Relaxed crystal structures

Rb2WF6 (P-3m1), relaxed in r2SCAN+U:
{"group": "P-3m1", "cell": {"a": 6.004, "c": 4.823}, "sites": [["Rb", "2d", "1/3", "2/3", 0.2981], ["W", "1a", 0, 0, 0], ["F", "6i", 0.1574, 0.8426, 0.7687]]}

AgWF8 (P63mc), relaxed in r2SCAN+U:
{"group": "P6_3mc", "cell": {"a": 6.324, "c": 8.144}, "sites": [["Ag", "2a", 0, 0, 0], ["F", "2a", 0, 0, 0.2498], ["W", "2b", "1/3", "2/3", 0.1599], ["F", "2b", "1/3", "2/3", 0.389], ["F", "6c", 0.2034, 0.7966, -0.0055], ["F", "6c", 0.4979, 0.5021, 0.2074]]}

AgWF8 (P21), relaxed in r2SCAN+U:
{"group": "P2_1", "cell": {"a": 11.995, "b": 4.886, "c": 5.649, "beta": 94.47}, "sites": [["Ag", "2a", 0.0009, 0, 0.7489], ["F", "2a", 0.0558, 0.3393, -0.0543], ["F", "2a", 0.9419, 0.6617, 0.5562], ["W", "2a", 0.3294, 0.4393, 0.7125], ["F", "2a", 0.2016, 0.606, 0.5785], ["F", "2a", 0.46, 0.2882, 0.8462], ["F", "2a", 0.2532, 0.1321, 0.7966], ["F", "2a", 0.4116, 0.7372, 0.6277], ["F", "2a", 0.3492, 0.2776, 0.425], ["F", "2a", 0.3032, 0.5996, -0.0029]]}

WF3 (R-3), relaxed in r2SCAN+U:
{"group": "R-3", "cell": {"a": 5.79, "c": 12.127}, "sites": [["W", "6c", 0, 0, 0.3326], ["F", "18f", 0.3526, -0.0004, 0.0754]]}

AgWF8 (P21/m), relaxed in r2SCAN+U:
{"group": "P2_1/m", "cell": {"a": 6.075, "b": 7.736, "c": 6.81, "beta": 111.47}, "sites": [["Ag", "2a", 0, 0, 0], ["W", "2e", 0.2919, 0.25, 0.6739], ["F", "2e", 0.9486, 0.25, 0.064], ["F", "2e", 0.97, 0.25, 0.6415], ["F", "4f", 0.1795, 0.0936, 0.4535], ["F", "4f", 0.2778, 0.0888, 0.8928], ["F", "4f", 0.4494, 0.6008, 0.2726]]}

WF3 (Pm-3m), relaxed in HSE06:
{"group": "Pm-3m", "cell": {"a": 4.098}, "sites": [["W", "1a", 0, 0, 0], ["F", "3d", 0.5, 0, 0]]}

Rb3W2F9 (R3m), relaxed in r2SCAN+U:
{"group": "R3m", "cell": {"a": 6.252, "c": 21.524}, "sites": [["W", "3a", 0, 0, 0.065], ["W", "3a", 0, 0, 0.9459], ["Rb", "3a", 0, 0, 0.6804], ["Rb", "3a", 0, 0, 0.2326], ["Rb", "3a", 0, 0, 0.4683], ["F", "9b", 0.1642, 0.8358, 0.0062], ["F", "9b", 0.8455, 0.1545, 0.1154], ["F", "9b", 0.8347, 0.1653, 0.9046]]}

WF3 (Im-3), relaxed in r2SCAN+U:
{"group": "Im-3", "cell": {"a": 7.928}, "sites": [["W", "8c", 0.25, 0.25, 0.25], ["F", "24g", 0, 0.1913, 0.2988]]}

WF3 (Fd-3m), relaxed in r2SCAN+U:
{"group": "Fd-3m", "origin": 2, "cell": {"a": 11.123}, "sites": [["W", "16c", 0, 0, 0], ["F", "48f", 0.3093, 0.125, 0.125]]}
